Relaxed surfaces of CuPd2Ni3 (P4/mmm)

Miller indices refer to the conventional cell with roughly a = 2.7 Å, c = 10.3 Å. A slab's termination, or an adsorbate's site, needn't be the most stable one. Unless it was free, the lattice is the bulk crystal's, which may come from another functional.

A (001) slab (1 Cu, 3 Ni and 2 Pd atoms, net moment 2.6 μB), relaxed in r2SCAN with the first 2 atoms held:
6
Lattice="2.6491 0 0 0 2.6491 0 0 0 22.8894" pbc="T T F"
Ni 1.325 1.325 10.513
Ni 0 0 12.061
Pd 1.325 1.325 7.183
Ni 0 0 8.96
Pd 1.325 1.325 13.888
Cu 0 0 15.691

A (103) slab (5 Cu, 15 Ni and 10 Pd atoms, net moment 14.6 μB), relaxed in r2SCAN:
30
Lattice="2.6491 0 0 0 13.1464 0 0 0 22.9602" pbc="T T F"
Pd 1.325 7.588 7.078
Cu 0 9.871 7.175
Pd 1.325 12.22 7.213
Ni 0 5.291 7.279
Ni 0 1.237 7.506
Ni 1.325 3.256 7.486
Cu 0 8.31 9.239
Pd 1.325 6.071 9.334
Pd 1.325 10.573 9.319
Ni 0 3.813 9.417
Ni 0 12.811 9.42
Ni 1.325 1.733 9.494
Pd 1.325 8.995 11.445
Ni 1.325 0.167 11.48
Ni 0 2.225 11.478
Pd 1.325 4.486 11.516
Cu 0 6.74 11.48
Ni 0 11.256 11.482
Ni 0 0.67 13.54
Ni 0 9.668 13.543
Ni 1.325 11.748 13.466
Pd 1.325 2.908 13.641
Pd 1.325 7.41 13.626
Cu 0 5.171 13.721
Ni 1.325 10.225 15.474
Ni 0 12.243 15.455
Pd 1.325 1.261 15.747
Ni 0 8.19 15.681
Cu 0 3.61 15.785
Pd 1.325 5.893 15.882

A (102) slab (10 Cu, 30 Ni and 20 Pd atoms, net moment 28.5 μB), relaxed in r2SCAN with the first 22 atoms held:
60
Lattice="2.6491 0 0 0 23.4724 0 0 0 26.0991" pbc="T T F"
Pd 1.325 5.888 11.027
Pd 1.325 17.624 11.027
Ni 0 3.661 11.384
Ni 0 15.397 11.384
Ni 1.325 1.682 11.868
Ni 1.325 13.418 11.868
Ni 0 11.44 12.351
Ni 0 23.176 12.351
Pd 1.325 9.213 12.709
Pd 1.325 20.949 12.709
Cu 0 6.952 13.05
Cu 0 18.689 13.05
Pd 1.325 4.692 13.391
Pd 1.325 16.428 13.391
Ni 0 2.465 13.748
Ni 0 14.201 13.748
Ni 1.325 0.486 14.231
Ni 1.325 12.223 14.231
Ni 0 10.244 14.715
Ni 0 21.98 14.715
Pd 1.325 8.017 15.072
Pd 1.325 19.753 15.072
Ni 1.325 3.921 7.432
Ni 0 1.957 7.716
Ni 0 13.758 7.848
Pd 1.325 11.592 7.911
Pd 1.325 23.285 7.93
Cu 0 9.314 8.329
Cu 0 21.014 8.343
Pd 1.325 7.077 8.561
Pd 1.325 18.779 8.598
Ni 0 16.529 9.048
Ni 0 4.865 9.126
Ni 1.325 2.811 9.574
Ni 1.325 14.579 9.631
Ni 0 0.795 9.983
Ni 0 12.553 9.964
Pd 1.325 10.362 10.336
Pd 1.325 22.081 10.336
Cu 0 8.113 10.635
Cu 0 19.837 10.652
Cu 0 17.54 15.447
Cu 0 5.792 15.464
Pd 1.325 3.543 15.763
Pd 1.325 15.296 15.763
Ni 0 1.352 16.135
Ni 0 13.109 16.116
Ni 1.325 11.094 16.526
Ni 1.325 22.798 16.468
Ni 0 9.04 16.973
Ni 0 20.849 17.051
Pd 1.325 6.828 17.539
Pd 1.325 18.598 17.501
Cu 0 4.591 17.77
Cu 0 16.363 17.757
Pd 1.325 2.312 18.188
Pd 1.325 14.092 18.169
Ni 0 0.147 18.251
Ni 0 11.948 18.383
Ni 1.325 9.984 18.667

A (110) slab (6 Cu, 18 Ni and 12 Pd atoms, net moment 17.3 μB), relaxed in r2SCAN:
36
Lattice="3.7465 0 0 0 10.4722 0 0 0 23.6461" pbc="T T F"
Pd 0 2.001 6.98
Pd 0 8.471 6.98
Cu 1.873 0 7.088
Ni 1.873 3.77 7.356
Ni 0 5.236 7.428
Ni 1.873 6.702 7.356
Cu 0 0 8.805
Pd 1.873 1.826 8.917
Pd 1.873 8.647 8.917
Ni 0 3.613 9.106
Ni 0 6.86 9.106
Ni 1.873 5.236 9.22
Cu 1.873 0 10.816
Pd 0 1.754 10.857
Ni 1.873 3.573 10.93
Ni 0 5.236 10.946
Ni 1.873 6.899 10.93
Pd 0 8.719 10.857
Ni 0 3.573 12.717
Ni 1.873 5.236 12.7
Ni 0 6.899 12.717
Cu 0 0 12.83
Pd 1.873 1.754 12.789
Pd 1.873 8.719 12.789
Ni 0 5.236 14.426
Ni 1.873 3.613 14.54
Ni 1.873 6.86 14.54
Pd 0 1.826 14.729
Pd 0 8.647 14.729
Cu 1.873 0 14.842
Ni 1.873 5.236 16.218
Ni 0 3.77 16.291
Ni 0 6.702 16.291
Cu 0 0 16.558
Pd 1.873 2.001 16.667
Pd 1.873 8.471 16.667
